Relaxed surfaces of ThTb6Se8 (Fm-3m)

Miller indices refer to the conventional cell with roughly a = 11.5 Å. A slab's termination, or an adsorbate's site, needn't be the most stable one. Unless it was free, the lattice is the bulk crystal's, which may come from another functional.

A (100) slab with OH added as an adsorbate (HOSe16Tb12Th2), relaxed in r2SCAN with the first 15 atoms held:
32
Lattice="8.1445 0 0 0 8.1445 0 0 0 24.3662" pbc="T T F"
Se 0 0 6.33
Se 4.072 4.072 6.272
Se 4.072 0 6.521
Se 0 4.072 6.521
Tb 2.006 2.006 6.848
Tb 6.139 2.006 6.848
Tb 2.006 6.139 6.848
Tb 6.139 6.139 6.848
Th 0 0 9.547
Tb 4.072 0 9.547
Se 2.112 2.112 9.547
Se 6.032 2.112 9.547
Tb 0 4.072 9.547
Se 2.112 6.032 9.547
Se 6.032 6.032 9.547
Se 4.072 0 12.384
Tb 2.007 2.008 12.382
Tb 6.135 2.008 12.383
Se 8.144 4.072 12.385
Tb 2.006 6.137 12.381
Tb 6.136 6.137 12.382
Se 8.143 0.001 12.564
Se 4.071 4.073 12.567
Tb 4.07 0.002 15.104
Tb 8.143 4.074 15.105
Se 1.997 2 15.32
Se 6.144 2 15.321
Se 1.996 6.148 15.321
Se 6.144 6.147 15.321
Th 4.07 4.074 15.664
O 4.059 4.075 17.771
H 4.044 4.081 18.728
